Relaxed structures from a DFT study of the fcc Cu(111) / 4 atomic planes of hcp Re(0001) / fcc Cu(111) junction

They can include metastable forms and reference structures, such as a clean host or a free molecule. Learned potentials proposed many of the starting structures, and made any amorphous part.

The stack (Cu160Re52), relaxed in r2SCAN under constraints:
212
Lattice="10.0573 0 0 -5.0287 8.7099 0 0 0 41" pbc="T T F"
Cu 0 1.452 6.5
Cu 2.514 1.452 6.5
Cu 5.029 1.452 6.5
Cu 7.543 1.452 6.5
Cu -1.257 3.629 6.5
Cu 1.257 3.629 6.5
Cu 3.772 3.629 6.5
Cu 6.286 3.629 6.5
Cu -2.514 5.807 6.5
Cu 0 5.807 6.5
Cu 2.514 5.807 6.5
Cu 5.029 5.807 6.5
Cu -3.772 7.984 6.5
Cu -1.257 7.984 6.5
Cu 1.257 7.984 6.5
Cu 3.772 7.984 6.5
Cu 1.257 0.726 8.573
Cu 3.772 0.726 8.573
Cu 6.286 0.726 8.573
Cu 8.8 0.726 8.573
Cu 0 2.903 8.573
Cu 2.514 2.903 8.573
Cu 5.029 2.903 8.573
Cu 7.543 2.903 8.573
Cu -1.257 5.081 8.573
Cu 1.257 5.081 8.573
Cu 3.772 5.081 8.573
Cu 6.286 5.081 8.573
Cu -2.514 7.258 8.573
Cu 0 7.258 8.573
Cu 2.514 7.258 8.573
Cu 5.029 7.258 8.573
Cu 5.014 0.004 10.647
Cu 1.256 2.165 10.622
Cu 3.775 2.183 10.643
Cu 8.799 2.152 10.631
Cu -0.003 4.347 10.609
Cu -2.504 4.352 10.646
Cu 2.53 4.357 10.612
Cu 5.054 4.358 10.643
Cu -1.278 6.545 10.628
Cu 1.247 6.53 10.624
Cu 3.781 6.524 10.644
Cu 5.023 8.687 10.648
Cu 2.5 0.006 10.655
Cu 6.293 2.171 10.651
Cu -3.769 6.533 10.659
Cu 2.508 8.688 10.651
Cu 1.287 3.631 12.621
Cu -0.067 5.797 12.64
Cu 0.026 1.4 12.694
Cu 7.549 1.391 12.725
Cu 2.529 1.481 12.728
Cu 5.033 1.469 12.727
Cu -1.231 3.561 12.68
Cu 6.332 3.613 12.741
Cu 3.821 3.676 12.689
Cu -2.526 5.787 12.744
Cu 2.494 5.826 12.674
Cu -1.305 7.998 12.737
Cu 1.195 7.971 12.718
Cu 5.04 5.815 12.757
Cu -3.776 7.973 12.775
Cu 3.759 7.951 12.759
Cu 1.135 5.108 14.616
Cu 0.202 2.823 14.685
Cu 2.633 3.084 14.728
Cu 1.435 0.726 14.848
Cu 6.238 0.71 14.834
Cu 8.913 0.7 14.816
Cu 3.82 0.775 14.819
Cu 7.62 2.738 14.806
Cu 5.069 2.962 14.816
Cu -1.322 4.85 14.762
Cu 3.662 5.281 14.805
Cu -0.165 7.159 14.779
Cu 2.355 7.328 14.808
Cu 6.224 5.04 14.851
Cu -2.551 7.139 14.872
Cu 5.029 7.305 14.897
Re 0.286 0.328 17.109
Re 7.662 1.015 17.082
Re 4.98 1.669 17.087
Re 2.226 2.302 17.092
Re -0.505 3.046 17.088
Re 6.909 3.718 17.081
Re 4.243 4.306 17.086
Re 1.552 5.009 17.089
Re -1.176 5.784 17.098
Re 6.158 6.38 17.122
Re 3.464 7.006 17.104
Re 0.766 7.743 17.086
Re -1.989 8.405 17.091
Re 4.601 0.111 19.191
Re 1.881 0.784 19.196
Re -0.825 1.473 19.189
Re 6.526 2.137 19.186
Re 3.804 2.788 19.187
Re 1.104 3.47 19.176
Re -1.594 4.161 19.184
Re 5.748 4.808 19.198
Re 3.052 5.468 19.193
Re 0.361 6.148 19.183
Re -2.362 6.824 19.2
Re 4.983 7.489 19.209
Re 2.288 8.157 19.193
Re 0.338 0.332 21.519
Re 7.694 1.017 21.511
Re 4.975 1.692 21.513
Re 2.256 2.361 21.518
Re -0.44 3.027 21.503
Re 6.912 3.692 21.502
Re 4.189 4.359 21.525
Re 1.491 5.047 21.522
Re -1.201 5.712 21.51
Re 6.143 6.358 21.521
Re 3.439 7.034 21.532
Re 0.743 7.728 21.522
Re -1.976 8.385 21.522
Re 4.599 0.144 23.625
Re 1.896 0.786 23.623
Re -0.777 1.478 23.609
Re 6.545 2.115 23.6
Re 3.784 2.756 23.626
Re 1.065 3.502 23.613
Re -1.619 4.157 23.589
Re 5.731 4.742 23.605
Re 3.013 5.457 23.619
Re 0.302 6.224 23.619
Re -2.373 6.819 23.63
Re 5.041 7.458 23.623
Re 2.347 8.197 23.614
Cu 8.02 1.243 25.848
Cu -0.569 3.324 25.831
Cu 6.962 3.496 25.814
Cu 3.216 1.234 25.878
Cu 5.604 1.226 25.882
Cu 0.625 1.26 25.89
Cu 2.117 3.377 25.928
Cu 4.561 3.581 25.919
Cu -1.801 5.555 25.869
Cu 5.712 5.808 25.91
Cu -0.672 7.657 25.901
Cu -3.177 7.88 25.887
Cu 0.755 5.38 25.955
Cu 1.734 7.655 25.993
Cu 4.227 7.893 25.975
Cu 3.237 5.668 26.111
Cu 8.193 2.707 27.931
Cu 6.93 4.882 27.948
Cu 4.424 0.481 27.977
Cu 6.918 0.509 27.981
Cu 1.912 0.552 27.98
Cu 9.433 0.577 27.995
Cu 0.68 2.72 27.959
Cu 3.235 2.69 28.001
Cu 5.713 2.688 27.959
Cu -0.619 4.848 27.976
Cu -1.912 7.04 27.974
Cu 0.604 6.994 28.035
Cu 5.644 7.11 28.002
Cu 1.939 4.851 28.061
Cu 4.469 4.891 28.059
Cu 3.134 7.085 28.088
Cu -0.602 1.99 30.057
Cu 1.916 1.979 30.059
Cu 4.44 1.954 30.062
Cu 6.947 1.966 30.053
Cu -1.872 4.144 30.051
Cu 0.643 4.148 30.073
Cu 3.179 4.138 30.091
Cu 5.693 4.132 30.074
Cu -3.137 6.322 30.057
Cu -0.632 6.315 30.074
Cu 1.898 6.32 30.1
Cu 4.423 6.331 30.094
Cu -4.378 8.52 30.068
Cu -1.868 8.498 30.058
Cu 0.652 8.491 30.067
Cu 3.168 8.521 30.088
Cu 0.652 1.238 32.136
Cu 3.166 1.238 32.136
Cu 5.68 1.238 32.136
Cu 8.195 1.238 32.136
Cu -0.606 3.415 32.136
Cu 1.909 3.415 32.136
Cu 4.423 3.415 32.136
Cu 6.937 3.415 32.136
Cu -1.863 5.592 32.136
Cu 0.652 5.592 32.136
Cu 3.166 5.592 32.136
Cu 5.68 5.592 32.136
Cu -3.12 7.77 32.136
Cu -0.606 7.77 32.136
Cu 1.909 7.77 32.136
Cu 4.423 7.77 32.136
Cu 1.909 0.512 34.209
Cu 4.423 0.512 34.209
Cu 6.937 0.512 34.209
Cu 9.452 0.512 34.209
Cu 0.652 2.689 34.209
Cu 3.166 2.689 34.209
Cu 5.68 2.689 34.209
Cu 8.195 2.689 34.209
Cu -0.606 4.867 34.209
Cu 1.909 4.867 34.209
Cu 4.423 4.867 34.209
Cu 6.937 4.867 34.209
Cu -1.863 7.044 34.209
Cu 0.652 7.044 34.209
Cu 3.166 7.044 34.209
Cu 5.68 7.044 34.209

The stack (Cu160Re52), relaxed in r2SCAN under constraints:
212
Lattice="10.0573 0 0 -5.0287 8.7099 0 0 0 41" pbc="T T F"
Cu 0 1.452 6.5
Cu 2.514 1.452 6.5
Cu 5.029 1.452 6.5
Cu 7.543 1.452 6.5
Cu -1.257 3.629 6.5
Cu 1.257 3.629 6.5
Cu 3.772 3.629 6.5
Cu 6.286 3.629 6.5
Cu -2.514 5.807 6.5
Cu 0 5.807 6.5
Cu 2.514 5.807 6.5
Cu 5.029 5.807 6.5
Cu -3.772 7.984 6.5
Cu -1.257 7.984 6.5
Cu 1.257 7.984 6.5
Cu 3.772 7.984 6.5
Cu 1.257 0.726 8.573
Cu 3.772 0.726 8.573
Cu 6.286 0.726 8.573
Cu 8.8 0.726 8.573
Cu 0 2.903 8.573
Cu 2.514 2.903 8.573
Cu 5.029 2.903 8.573
Cu 7.543 2.903 8.573
Cu -1.257 5.081 8.573
Cu 1.257 5.081 8.573
Cu 3.772 5.081 8.573
Cu 6.286 5.081 8.573
Cu -2.514 7.258 8.573
Cu 0 7.258 8.573
Cu 2.514 7.258 8.573
Cu 5.029 7.258 8.573
Cu 5.052 0.003 10.638
Cu 1.245 2.179 10.614
Cu 3.784 2.173 10.631
Cu 8.788 2.185 10.632
Cu 2.507 4.338 10.649
Cu -0.018 4.364 10.643
Cu -1.261 6.538 10.646
Cu 3.77 6.505 10.64
Cu 6.282 6.508 10.625
Cu -2.503 8.709 10.61
Cu 2.529 8.704 10.65
Cu 5.029 8.694 10.613
Cu 6.297 2.176 10.657
Cu 5.026 4.332 10.655
Cu 7.533 4.355 10.657
Cu 1.259 6.528 10.651
Cu -0.041 1.421 12.64
Cu 2.5 1.476 12.638
Cu -3.735 7.948 12.626
Cu 5.048 1.472 12.732
Cu -1.295 3.626 12.742
Cu 1.185 3.626 12.701
Cu 3.748 3.607 12.75
Cu 5.045 5.75 12.724
Cu -2.502 5.812 12.741
Cu -0.013 5.832 12.733
Cu 2.502 5.763 12.731
Cu 3.805 7.911 12.7
Cu -1.212 8.033 12.687
Cu 1.301 7.981 12.733
Cu 7.553 1.431 12.754
Cu 6.286 3.615 12.78
Cu 1.228 0.684 14.582
Cu 5.244 7.167 14.746
Cu -2.333 7.375 14.747
Cu 8.797 0.499 14.78
Cu 6.24 0.738 14.832
Cu 3.691 0.943 14.754
Cu -0.153 2.725 14.776
Cu 2.31 2.964 14.771
Cu -1.215 5.062 14.829
Cu 1.176 5.078 14.826
Cu 3.791 5.08 14.822
Cu 2.566 7.149 14.823
Cu 0.065 7.35 14.816
Cu 7.498 2.803 14.889
Cu 4.978 2.998 14.881
Cu 6.431 5.074 14.873
Re 4.041 0.031 17.086
Re 1.32 0.783 17.092
Re 8.674 1.511 17.102
Re 5.976 2.096 17.114
Re 3.295 2.741 17.099
Re 0.576 3.502 17.086
Re -2.186 4.145 17.11
Re 5.141 4.773 17.105
Re 2.464 5.465 17.084
Re -0.247 6.117 17.084
Re -3.024 6.771 17.097
Re 4.334 7.492 17.087
Re 1.69 8.141 17.081
Re 5.553 0.541 19.194
Re 2.855 1.203 19.185
Re 0.16 1.894 19.187
Re 7.499 2.562 19.204
Re 4.791 3.226 19.203
Re 2.099 3.889 19.192
Re -0.62 4.56 19.195
Re 6.717 5.236 19.204
Re 4.015 5.918 19.191
Re 1.305 6.576 19.187
Re -1.419 7.234 19.185
Re -4.12 7.927 19.18
Re 3.238 8.606 19.188
Re 4.003 0.095 21.513
Re 1.287 0.779 21.524
Re 8.656 1.454 21.518
Re 5.952 2.108 21.515
Re 3.239 2.759 21.527
Re 0.548 3.46 21.53
Re -2.163 4.132 21.522
Re 5.171 4.782 21.523
Re 2.472 5.454 21.515
Re -0.239 6.138 21.513
Re -2.962 6.812 21.518
Re 4.388 7.474 21.515
Re 1.69 8.141 21.499
Re 5.541 0.523 23.593
Re 2.821 1.138 23.615
Re 0.1 1.944 23.62
Re 7.468 2.598 23.628
Re 4.81 3.196 23.626
Re 2.162 3.897 23.617
Re -0.595 4.612 23.622
Re 6.722 5.241 23.62
Re 4.043 5.914 23.63
Re 1.348 6.586 23.593
Re -1.409 7.213 23.624
Re -4.159 7.902 23.621
Re 3.21 8.626 23.596
Cu 1.65 8.19 25.803
Cu 8.022 1.5 25.888
Cu 5.466 1.782 25.869
Cu -0.974 3.66 25.943
Cu 6.634 3.85 25.883
Cu 4.053 4.022 25.923
Cu -2.13 5.993 25.887
Cu 0.244 6.024 25.861
Cu 2.751 6.031 25.88
Cu 5.473 6.052 25.88
Cu 4.274 8.099 25.881
Cu -3.183 8.262 25.941
Cu -0.795 8.361 25.862
Cu 2.962 1.883 26.009
Cu 1.432 3.86 26.021
Cu 0.495 1.55 26.066
Cu 6.659 0.94 27.945
Cu 0.4 7.482 27.936
Cu 2.905 7.502 27.943
Cu 9.191 0.917 28.024
Cu 4.181 0.971 27.993
Cu 7.881 3.083 27.999
Cu 5.375 3.157 27.973
Cu -0.876 5.259 27.973
Cu 1.618 5.332 28.005
Cu 6.678 5.299 27.981
Cu 4.154 5.37 27.986
Cu -2.066 7.463 27.987
Cu 5.473 7.499 27.983
Cu 1.709 0.948 28.073
Cu 0.351 3.092 28.071
Cu 2.878 3.193 28.054
Cu 0.394 0.222 30.082
Cu 2.923 0.206 30.087
Cu 5.419 0.213 30.054
Cu 7.919 0.222 30.062
Cu -0.889 2.39 30.09
Cu 1.647 2.402 30.101
Cu 4.154 2.401 30.073
Cu 6.651 2.393 30.06
Cu -2.129 4.566 30.061
Cu 0.39 4.575 30.079
Cu 2.906 4.601 30.084
Cu 5.412 4.585 30.059
Cu -0.852 6.738 30.056
Cu -3.37 6.75 30.062
Cu 1.651 6.765 30.058
Cu 4.166 6.775 30.058
Cu 0.389 1.667 32.136
Cu 2.903 1.667 32.136
Cu 5.418 1.667 32.136
Cu 7.932 1.667 32.136
Cu -0.868 3.845 32.136
Cu 1.646 3.845 32.136
Cu 4.161 3.845 32.136
Cu 6.675 3.845 32.136
Cu -2.125 6.022 32.136
Cu 0.389 6.022 32.136
Cu 2.903 6.022 32.136
Cu 5.418 6.022 32.136
Cu -3.382 8.2 32.136
Cu -0.868 8.2 32.136
Cu 1.646 8.2 32.136
Cu 4.161 8.2 32.136
Cu 1.646 0.941 34.209
Cu 4.161 0.941 34.209
Cu 6.675 0.941 34.209
Cu 9.189 0.941 34.209
Cu 0.389 3.119 34.209
Cu 2.903 3.119 34.209
Cu 5.418 3.119 34.209
Cu 7.932 3.119 34.209
Cu -0.868 5.296 34.209
Cu 1.646 5.296 34.209
Cu 4.161 5.296 34.209
Cu 6.675 5.296 34.209
Cu -2.125 7.474 34.209
Cu 0.389 7.474 34.209
Cu 2.903 7.474 34.209
Cu 5.418 7.474 34.209

The stack (Cu160Re52), relaxed in r2SCAN under constraints:
212
Lattice="10.0573 0 0 -5.0287 8.7099 0 0 0 41" pbc="T T F"
Cu 0 1.452 6.5
Cu 2.514 1.452 6.5
Cu 5.029 1.452 6.5
Cu 7.543 1.452 6.5
Cu -1.257 3.629 6.5
Cu 1.257 3.629 6.5
Cu 3.772 3.629 6.5
Cu 6.286 3.629 6.5
Cu -2.514 5.807 6.5
Cu 0 5.807 6.5
Cu 2.514 5.807 6.5
Cu 5.029 5.807 6.5
Cu -3.772 7.984 6.5
Cu -1.257 7.984 6.5
Cu 1.257 7.984 6.5
Cu 3.772 7.984 6.5
Cu 1.257 0.726 8.573
Cu 3.772 0.726 8.573
Cu 6.286 0.726 8.573
Cu 8.8 0.726 8.573
Cu 0 2.903 8.573
Cu 2.514 2.903 8.573
Cu 5.029 2.903 8.573
Cu 7.543 2.903 8.573
Cu -1.257 5.081 8.573
Cu 1.257 5.081 8.573
Cu 3.772 5.081 8.573
Cu 6.286 5.081 8.573
Cu -2.514 7.258 8.573
Cu 0 7.258 8.573
Cu 2.514 7.258 8.573
Cu 5.029 7.258 8.573
Cu 5.056 0 10.625
Cu 1.241 2.188 10.623
Cu 3.77 2.169 10.635
Cu 6.295 2.17 10.642
Cu 8.793 2.186 10.637
Cu 5.019 4.328 10.648
Cu 7.536 4.347 10.642
Cu -1.251 6.532 10.632
Cu 6.28 6.505 10.619
Cu -2.51 8.705 10.611
Cu 5.028 8.702 10.623
Cu 2.504 4.348 10.658
Cu -0.011 4.366 10.653
Cu 1.267 6.532 10.657
Cu 3.773 6.512 10.651
Cu 2.534 8.704 10.652
Cu -3.759 7.927 12.63
Cu -1.207 8.025 12.649
Cu -0.04 1.437 12.675
Cu 7.556 1.443 12.739
Cu 2.458 1.455 12.652
Cu 5.036 1.465 12.702
Cu -1.28 3.642 12.744
Cu 1.197 3.642 12.739
Cu 3.722 3.591 12.748
Cu 6.285 3.601 12.738
Cu 5.036 5.726 12.723
Cu -2.49 5.799 12.69
Cu 0.017 5.85 12.743
Cu 3.812 7.924 12.729
Cu 1.314 7.997 12.743
Cu 2.517 5.78 12.762
Cu 1.152 0.583 14.642
Cu 3.658 0.89 14.697
Cu -2.357 7.337 14.657
Cu 8.769 0.563 14.797
Cu 6.241 0.821 14.816
Cu -0.123 2.788 14.808
Cu 2.287 2.875 14.821
Cu 7.543 2.867 14.847
Cu 4.979 2.963 14.817
Cu 6.466 5.043 14.801
Cu -1.158 5.152 14.814
Cu 5.183 7.063 14.78
Cu 0.072 7.435 14.824
Cu 3.758 5 14.86
Cu 1.232 5.114 14.882
Cu 2.59 7.188 14.864
Re 4.165 0.27 17.085
Re 1.472 1.053 17.088
Re 8.77 1.718 17.085
Re 6.088 2.333 17.087
Re 3.427 3.024 17.094
Re 0.683 3.689 17.097
Re -2.083 4.329 17.084
Re 5.264 5.039 17.084
Re 2.58 5.705 17.126
Re -0.146 6.301 17.104
Re -2.895 7.003 17.087
Re 4.465 7.772 17.098
Re 1.796 8.366 17.086
Re -0.11 0.574 19.182
Re 7.235 1.225 19.189
Re 4.52 1.877 19.185
Re 1.82 2.572 19.188
Re -0.896 3.249 19.191
Re 6.438 3.908 19.188
Re 3.742 4.575 19.205
Re 1.034 5.248 19.208
Re -1.691 5.92 19.185
Re 5.661 6.596 19.187
Re 2.972 7.263 19.206
Re 0.263 7.915 19.19
Re -2.448 8.591 19.172
Re 4.132 0.333 21.498
Re 1.425 1.006 21.502
Re 8.785 1.673 21.519
Re 6.062 2.332 21.515
Re 3.347 3.01 21.519
Re 0.646 3.704 21.522
Re -2.069 4.355 21.517
Re 5.277 5.007 21.525
Re 2.586 5.701 21.534
Re -0.126 6.375 21.516
Re -2.833 7.028 21.501
Re 4.535 7.695 21.521
Re 1.828 8.372 21.521
Re -0.097 0.544 23.623
Re 7.248 1.252 23.623
Re 4.48 1.89 23.608
Re 1.739 2.559 23.614
Re -0.919 3.247 23.62
Re 6.453 3.861 23.622
Re 3.693 4.532 23.619
Re 1.004 5.312 23.622
Re -1.657 5.921 23.62
Re 5.731 6.518 23.609
Re 3.032 7.294 23.62
Re 0.282 7.987 23.602
Re -2.443 8.584 23.581
Cu 3.943 0.446 25.823
Cu -2.45 7.086 25.843
Cu 6.335 0.397 25.891
Cu 8.761 0.508 25.906
Cu 1.409 0.555 25.85
Cu 0.184 2.59 25.888
Cu 2.885 2.676 25.887
Cu 7.689 2.692 25.861
Cu 5.301 2.765 25.9
Cu -1.072 4.742 25.889
Cu 6.46 4.998 25.913
Cu 0.071 6.836 25.879
Cu 5.013 7.197 25.934
Cu 1.509 4.655 26.002
Cu 2.502 6.912 26.044
Cu 4.023 4.959 26.071
Cu -2.375 8.486 27.945
Cu 3.975 1.913 27.969
Cu 6.453 1.909 27.963
Cu -1.115 1.951 27.97
Cu 1.447 1.964 27.959
Cu 0.133 4.089 28.002
Cu 5.214 4.115 28.036
Cu 7.673 4.112 27.968
Cu -1.172 6.269 27.961
Cu 6.389 6.341 27.981
Cu 0.126 8.415 27.962
Cu -4.894 8.538 27.986
Cu 2.632 8.46 28.014
Cu 2.711 4.098 28.053
Cu 1.348 6.237 28.054
Cu 3.902 6.333 28.078
Cu 2.666 1.206 30.049
Cu -1.125 7.732 30.049
Cu 0.152 1.225 30.059
Cu 5.182 1.187 30.053
Cu 7.692 1.205 30.064
Cu -1.124 3.383 30.064
Cu 1.4 3.385 30.072
Cu 3.929 3.366 30.084
Cu 6.436 3.366 30.07
Cu -2.391 5.559 30.055
Cu 0.114 5.553 30.08
Cu 2.651 5.558 30.096
Cu 5.172 5.561 30.085
Cu 1.393 7.73 30.074
Cu -3.631 7.752 30.057
Cu 3.919 7.758 30.088
Cu 1.399 0.472 32.134
Cu 3.913 0.472 32.134
Cu 6.427 0.472 32.134
Cu 8.942 0.472 32.134
Cu 0.142 2.65 32.134
Cu 2.656 2.65 32.134
Cu 5.17 2.65 32.134
Cu 7.685 2.65 32.134
Cu -1.116 4.827 32.134
Cu 1.399 4.827 32.134
Cu 3.913 4.827 32.134
Cu 6.427 4.827 32.134
Cu -2.373 7.005 32.134
Cu 0.142 7.005 32.134
Cu 2.656 7.005 32.134
Cu 5.17 7.005 32.134
Cu 1.399 1.924 34.207
Cu 3.913 1.924 34.207
Cu 6.427 1.924 34.207
Cu 8.942 1.924 34.207
Cu 0.142 4.101 34.207
Cu 2.656 4.101 34.207
Cu 5.17 4.101 34.207
Cu 7.685 4.101 34.207
Cu -1.116 6.279 34.207
Cu 1.399 6.279 34.207
Cu 3.913 6.279 34.207
Cu 6.427 6.279 34.207
Cu -2.373 8.456 34.207
Cu 0.142 8.456 34.207
Cu 2.656 8.456 34.207
Cu 5.17 8.456 34.207

The stack (Cu159Re52), relaxed in r2SCAN under constraints:
211
Lattice="10.0573 0 0 -5.0287 8.7099 0 0 0 41" pbc="T T F"
Cu 0 1.452 6.5
Cu 2.514 1.452 6.5
Cu 5.029 1.452 6.5
Cu 7.543 1.452 6.5
Cu -1.257 3.629 6.5
Cu 1.257 3.629 6.5
Cu 3.772 3.629 6.5
Cu 6.286 3.629 6.5
Cu -2.514 5.807 6.5
Cu 0 5.807 6.5
Cu 2.514 5.807 6.5
Cu 5.029 5.807 6.5
Cu -3.772 7.984 6.5
Cu -1.257 7.984 6.5
Cu 1.257 7.984 6.5
Cu 3.772 7.984 6.5
Cu 1.257 0.726 8.573
Cu 3.772 0.726 8.573
Cu 6.286 0.726 8.573
Cu 8.8 0.726 8.573
Cu 0 2.903 8.573
Cu 2.514 2.903 8.573
Cu 5.029 2.903 8.573
Cu 7.543 2.903 8.573
Cu -1.257 5.081 8.573
Cu 1.257 5.081 8.573
Cu 3.772 5.081 8.573
Cu 6.286 5.081 8.573
Cu -2.514 7.258 8.573
Cu 0 7.258 8.573
Cu 2.514 7.258 8.573
Cu 5.029 7.258 8.573
Cu 2.518 0.008 10.636
Cu 1.249 2.189 10.641
Cu 3.758 2.188 10.635
Cu 6.276 2.163 10.641
Cu 8.789 2.155 10.64
Cu -0.013 4.345 10.636
Cu 5.028 4.349 10.647
Cu 7.535 4.329 10.633
Cu 2.512 4.361 10.642
Cu -3.76 6.521 10.641
Cu -1.259 6.525 10.631
Cu 1.26 6.525 10.631
Cu 3.792 6.528 10.634
Cu -5.009 8.702 10.641
Cu 0.001 8.706 10.632
Cu 2.525 8.693 10.635
Cu -0.001 1.439 12.703
Cu 4.955 1.445 12.699
Cu 7.489 1.398 12.729
Cu 2.471 1.477 12.714
Cu -1.27 3.561 12.712
Cu 6.258 3.582 12.73
Cu 1.248 3.683 12.729
Cu 3.753 3.657 12.73
Cu -2.483 5.728 12.697
Cu 0.005 5.815 12.692
Cu 5.072 5.789 12.729
Cu 2.556 5.854 12.697
Cu -3.708 7.945 12.728
Cu -1.242 7.958 12.693
Cu 1.239 7.966 12.692
Cu 3.826 7.99 12.711
Cu 3.543 0.584 14.745
Cu -1.034 4.934 14.742
Cu 2.522 7.506 14.742
Cu 1.182 0.633 14.78
Cu 5.955 0.632 14.762
Cu 8.769 0.819 14.78
Cu 7.482 2.819 14.793
Cu 0.106 2.866 14.78
Cu 4.9 2.863 14.832
Cu 2.483 2.975 14.795
Cu 6.369 4.968 14.831
Cu 3.814 5.188 14.831
Cu 1.356 5.395 14.761
Cu -2.284 6.996 14.76
Cu 5.119 7.228 14.793
Re 0.002 7.246 16.859
Re 7.044 0.536 17.02
Re 4.324 1.243 17.043
Re 1.552 1.889 17.024
Re -1.171 2.557 17.022
Re 0.725 4.5 17.017
Re -1.993 5.283 17.041
Re 2.701 6.502 17.041
Re -2.74 7.989 17.017
Re 4.645 8.575 17.022
Re 6.207 3.246 17.06
Re 3.49 3.867 17.06
Re 5.389 5.911 17.059
Re 5.422 0.074 19.081
Re 2.723 0.779 19.126
Re -0.003 1.437 19.118
Re 7.345 2.095 19.138
Re 1.923 3.457 19.133
Re -0.794 4.128 19.123
Re 6.572 4.794 19.148
Re 3.863 5.455 19.146
Re 1.132 6.134 19.075
Re -1.532 6.821 19.075
Re -4.246 7.473 19.136
Re 3.094 8.119 19.126
Re 4.648 2.776 19.153
Re 1.543 1.891 21.446
Re -1.16 2.546 21.445
Re 0.774 4.569 21.421
Re -1.926 5.241 21.438
Re 2.7 6.567 21.438
Re -0.011 7.249 21.439
Re -2.706 7.929 21.444
Re 6.942 0.531 21.451
Re 4.257 1.23 21.454
Re 6.207 3.214 21.466
Re 3.493 3.898 21.454
Re 5.429 5.898 21.459
Re 4.629 8.58 21.452
Re 5.331 0.08 23.543
Re 2.673 0.815 23.549
Re 7.396 2.031 23.546
Re 1.944 3.492 23.525
Re -0.754 4.089 23.519
Re 1.12 6.126 23.521
Re -4.255 7.474 23.55
Re 0.018 1.415 23.559
Re 4.674 2.848 23.555
Re 6.628 4.785 23.558
Re 3.883 5.497 23.558
Re -1.59 6.792 23.552
Re 3.074 8.092 23.551
Cu 0.752 4.597 25.742
Cu 0.797 0.214 25.809
Cu 1.961 2.281 25.808
Cu -0.599 2.564 25.797
Cu 3.175 4.45 25.806
Cu -1.836 4.712 25.8
Cu -3.052 6.746 25.809
Cu -0.321 6.796 25.798
Cu 2.138 6.819 25.806
Cu 4.511 6.832 25.803
Cu 3.376 0.071 25.874
Cu 8.386 0.429 25.858
Cu 6.898 2.607 25.938
Cu 5.565 4.615 25.865
Cu 5.976 0.308 25.959
Cu 4.438 2.247 25.976
Cu 0.693 1.697 27.887
Cu 8.265 1.751 27.934
Cu 1.977 3.837 27.89
Cu 4.491 3.842 27.948
Cu -0.525 3.921 27.885
Cu 0.8 6.047 27.887
Cu 3.292 6.013 27.885
Cu -1.734 6.104 27.885
Cu 5.775 6.07 27.909
Cu -3.027 8.225 27.912
Cu -0.451 8.23 27.946
Cu 4.527 8.234 27.906
Cu 3.211 1.651 27.971
Cu 5.78 1.709 28.011
Cu 7.019 3.952 27.954
Cu 2.072 8.218 27.958
Cu -0.521 0.969 29.989
Cu 1.979 0.967 30.004
Cu 4.513 0.968 30.02
Cu 7.041 0.965 30.018
Cu 0.736 3.148 29.979
Cu 3.25 3.141 30.003
Cu -1.766 3.163 29.998
Cu 5.781 3.16 30.02
Cu -0.5 5.335 29.978
Cu 2.014 5.313 29.979
Cu 4.528 5.32 29.992
Cu -3.012 5.35 30
Cu -4.281 7.504 29.994
Cu -1.762 7.514 29.991
Cu 0.763 7.493 30.001
Cu 3.278 7.483 30
Cu 0.749 0.239 32.063
Cu 3.263 0.239 32.063
Cu 5.778 0.239 32.063
Cu 8.292 0.239 32.063
Cu -0.508 2.416 32.063
Cu 2.006 2.416 32.063
Cu 4.52 2.416 32.063
Cu 7.035 2.416 32.063
Cu -1.765 4.594 32.063
Cu 0.749 4.594 32.063
Cu 3.263 4.594 32.063
Cu 5.778 4.594 32.063
Cu -3.023 6.771 32.063
Cu -0.508 6.771 32.063
Cu 2.006 6.771 32.063
Cu 4.52 6.771 32.063
Cu 0.749 1.691 34.136
Cu 3.263 1.691 34.136
Cu 5.778 1.691 34.136
Cu 8.292 1.691 34.136
Cu -0.508 3.868 34.136
Cu 2.006 3.868 34.136
Cu 4.52 3.868 34.136
Cu 7.035 3.868 34.136
Cu -1.765 6.045 34.136
Cu 0.749 6.045 34.136
Cu 3.263 6.045 34.136
Cu 5.778 6.045 34.136
Cu -3.023 8.223 34.136
Cu -0.508 8.223 34.136
Cu 2.006 8.223 34.136
Cu 4.52 8.223 34.136
